Relaxed structures: antimonene on MoSi2N4

In the stack, the two sheets are strained by up to about 3% to share a cell.

The stack (Mo13N52Sb14Si26), relaxed in r2SCAN+rVV10:
105
Lattice="10.5996 0 0 -5.2998 9.1796 0 0 0 26.2503" pbc="T T F"
N 1.631 0.471 7.022
N 9.377 1.177 7.022
N 6.523 1.883 7.022
N 3.67 2.589 7.022
N 0.816 3.295 7.022
N -2.038 4.002 7.023
N 5.707 4.707 7.022
N 2.853 5.414 7.023
N 0 6.12 7.023
N -2.854 6.825 7.022
N 4.892 7.532 7.022
N 2.038 8.238 7.023
N -0.815 8.943 7.023
Si 6.115 0.236 7.502
Si 3.262 0.941 7.502
Si 0.408 1.648 7.502
Si 8.154 2.354 7.502
Si 5.3 3.06 7.502
Si 2.447 3.765 7.502
Si -0.407 4.472 7.502
Si 7.337 5.178 7.502
Si 4.484 5.884 7.502
Si 1.63 6.591 7.502
Si -1.223 7.296 7.502
Si -4.077 8.003 7.502
Si 3.669 8.709 7.502
N 6.115 0.236 9.242
N 3.262 0.941 9.242
N 0.408 1.647 9.242
N 8.154 2.354 9.242
N 5.3 3.06 9.242
N 2.447 3.766 9.242
N -0.407 4.472 9.243
N 7.338 5.178 9.243
N 4.484 5.884 9.242
N 1.631 6.591 9.243
N -1.223 7.296 9.242
N -4.077 8.003 9.242
N 3.669 8.709 9.242
Mo 0 0 10.479
Mo 7.746 0.706 10.48
Mo 4.892 1.412 10.48
Mo 2.039 2.118 10.48
Mo -0.815 2.824 10.479
Mo 6.931 3.531 10.48
Mo 4.077 4.237 10.479
Mo 1.224 4.943 10.48
Mo -1.631 5.649 10.48
Mo 6.115 6.355 10.48
Mo 3.261 7.061 10.479
Mo 0.408 7.768 10.48
Mo -2.446 8.473 10.479
N 6.115 0.236 11.717
N 3.262 0.94 11.716
N 0.407 1.648 11.716
N 8.155 2.355 11.715
N 5.3 3.06 11.714
N 2.447 3.766 11.717
N -0.407 4.471 11.715
N 7.338 5.177 11.718
N 4.484 5.884 11.716
N 1.631 6.591 11.716
N -1.224 7.297 11.715
N -4.075 8.003 11.715
N 3.669 8.708 11.716
Si 6.115 0.237 13.457
Si 3.262 0.94 13.456
Si 0.408 1.649 13.457
Si 8.154 2.355 13.455
Si 5.3 3.06 13.453
Si 2.448 3.766 13.457
Si -0.407 4.472 13.454
Si 7.338 5.177 13.459
Si 4.484 5.884 13.455
Si 1.63 6.591 13.455
Si -1.224 7.296 13.455
Si -4.076 8.002 13.455
Si 3.668 8.709 13.456
N 1.629 0.472 13.932
N 9.376 1.176 13.934
N 6.524 1.886 13.93
N 3.671 2.586 13.932
N 0.817 3.297 13.935
N -2.037 4.001 13.936
N 5.705 4.707 13.935
N 2.853 5.415 13.937
N -0.001 6.119 13.926
N -2.853 6.826 13.937
N 4.894 7.532 13.928
N 2.038 8.238 13.938
N -0.815 8.943 13.937
Sb 6.366 1.04 17.605
Sb -0.447 2.357 17.603
Sb 3.336 3.668 17.604
Sb 7.124 4.98 17.603
Sb 0.312 6.291 17.608
Sb 4.09 7.602 17.606
Sb -2.718 8.911 17.603
Sb 0.31 0.17 19.262
Sb 4.095 1.482 19.262
Sb 7.88 2.793 19.261
Sb 1.067 4.104 19.265
Sb 4.853 5.416 19.262
Sb -1.962 6.727 19.264
Sb 1.824 8.038 19.269
